Relaxed crystal structures

Ag2HgI4 (I-4), relaxed in r2SCAN+D4:
{"group": "I-4", "cell": {"a": 6.377, "c": 12.754}, "sites": [["Hg", "2a", 0, 0, 0], ["Ag", "2b", 0, 0, 0.5], ["Ag", "2c", 0, 0.5, 0.25], ["I", "8g", 0.2679, 0.232, 0.1338]]}

Ag2HgI4 (P-42m), relaxed in r2SCAN+D4:
{"group": "P-42m", "cell": {"a": 6.425, "c": 6.336}, "sites": [["Hg", "1a", 0, 0, 0], ["Ag", "2f", 0.5, 0, 0.5], ["I", "4n", 0.2655, 0.2655, 0.235]]}

Ag2Hg3I8 (P-42m), relaxed in r2SCAN+D4:
{"group": "P-42m", "cell": {"a": 6.225, "c": 13.654}, "sites": [["Hg", "1a", 0, 0, 0], ["Hg", "2g", 0, 0, 0.2651], ["Ag", "2f", 0.5, 0, 0.5], ["I", "4n", 0.2507, 0.2507, 0.8686], ["I", "4n", 0.2738, 0.2738, 0.3709]]}

AgHgAlI6 (Fdd2), relaxed in r2SCAN+D4:
{"group": "Fdd2", "cell": {"a": 8.864, "b": 9.116, "c": 35.962}, "sites": [["Ag", "8a", 0, 0, 0], ["Hg", "8a", 0, 0, 0.3259], ["Al", "8a", 0, 0, 0.6702], ["I", "16b", 0.2536, 0.0234, 0.0474], ["I", "16b", 0.5108, 0.7629, 0.132], ["I", "16b", 0.2586, 0.9852, 0.2089]]}

AgHg2Xe2I5 (Cm), relaxed in r2SCAN+D4:
{"group": "Cm", "cell": {"a": 29.384, "b": 4.4, "c": 14.912, "beta": 107.13}, "sites": [["Ag", "2a", 0, 0, 0], ["Ag", "2a", 0.4215, 0, 0.4449], ["Hg", "2a", 0.5255, 0, 0.2999], ["Hg", "2a", 0.6434, 0, 0.1486], ["Hg", "2a", 0.4725, 0, 0.7285], ["Hg", "2a", 0.7893, 0, 0.3331], ["I", "2a", 0.4485, 0, 0.9055], ["I", "2a", 0.9811, 0, 0.1803], ["I", "2a", 0.0984, 0, 0.0263], ["I", "2a", 0.6257, 0, 0.3196], ["I", "2a", 0.52, 0, 0.4787], ["I", "2a", 0.7354, 0, 0.1356], ["I", "2a", 0.8811, 0, 0.3198], ["I", "2a", 0.3853, 0, 0.5966], ["I", "2a", 0.0348, 0, 0.7345], ["I", "2a", 0.2553, 0, 0.4145], ["Xe", "2a", 0.1587, 0, 0.5866], ["Xe", "2a", 0.67, 0, 0.845], ["Xe", "2a", 0.8023, 0, 0.7541], ["Xe", "2a", 0.3404, 0, 1.0424]]}

AgCd2Xe2I5 (Cm), relaxed in r2SCAN+D4:
{"group": "Cm", "cell": {"a": 29.348, "b": 4.406, "c": 14.915, "beta": 106.73}, "sites": [["Ag", "2a", 0, 0, 0], ["Ag", "2a", 0.4218, 0, 0.4434], ["Cd", "2a", 0.4752, 0, 0.7304], ["Cd", "2a", 0.5269, 0, 0.2944], ["Cd", "2a", 0.6421, 0, 0.1411], ["Cd", "2a", 0.7876, 0, 0.3324], ["Xe", "2a", 0.158, 0, 0.5851], ["Xe", "2a", 0.3415, 0, 0.0418], ["Xe", "2a", 0.6721, 0, 0.8452], ["Xe", "2a", 0.8035, 0, 0.7535], ["I", "2a", 0.0356, 0, 0.7319], ["I", "2a", 0.0991, 0, 0.0239], ["I", "2a", 0.2563, 0, 0.416], ["I", "2a", 0.3884, 0, 0.5994], ["I", "2a", 0.45, 0, 0.9036], ["I", "2a", 0.5203, 0, 0.4722], ["I", "2a", 0.6257, 0, 0.3142], ["I", "2a", 0.7357, 0, 0.138], ["I", "2a", 0.8798, 0, 0.3202], ["I", "2a", 0.9815, 0, 0.1803]]}

AgHg2Xe2I5 (P1), relaxed in r2SCAN+D4:
{"group": "P1", "cell": {"a": 4.396, "b": 14.632, "c": 14.71, "alpha": 106.13, "beta": 90.26, "gamma": 93.93}, "sites": [["Ag", "1a", 0, 0, 0], ["Ag", "1a", 0.236, 0.842, 0.4417], ["Hg", "1a", 0.4921, 0.9469, 0.7242], ["Hg", "1a", 0.6346, 0.0448, 0.3145], ["Hg", "1a", 0.6085, 0.2832, 0.1558], ["Hg", "1a", 0.6478, 0.5766, 0.3385], ["Xe", "1a", 0.031, 0.3172, 0.5942], ["Xe", "1a", 0.1705, 0.6649, 0.0217], ["Xe", "1a", 0.5481, 0.3496, 0.853], ["Xe", "1a", 0.6785, 0.5936, 0.7355], ["I", "1a", 0.0317, 0.9598, 0.1821], ["I", "1a", 0.0721, 0.1981, 0.03], ["I", "1a", 0.1391, 0.516, 0.4283], ["I", "1a", 0.2371, 0.7821, 0.605], ["I", "1a", 0.3493, 0.041, 0.4764], ["I", "1a", 0.4779, 0.897, 0.9056], ["I", "1a", 0.5589, 0.2466, 0.3276], ["I", "1a", 0.6227, 0.4696, 0.1423], ["I", "1a", 0.7222, 0.7608, 0.3184], ["I", "1a", 0.9775, 0.0774, 0.7356]]}
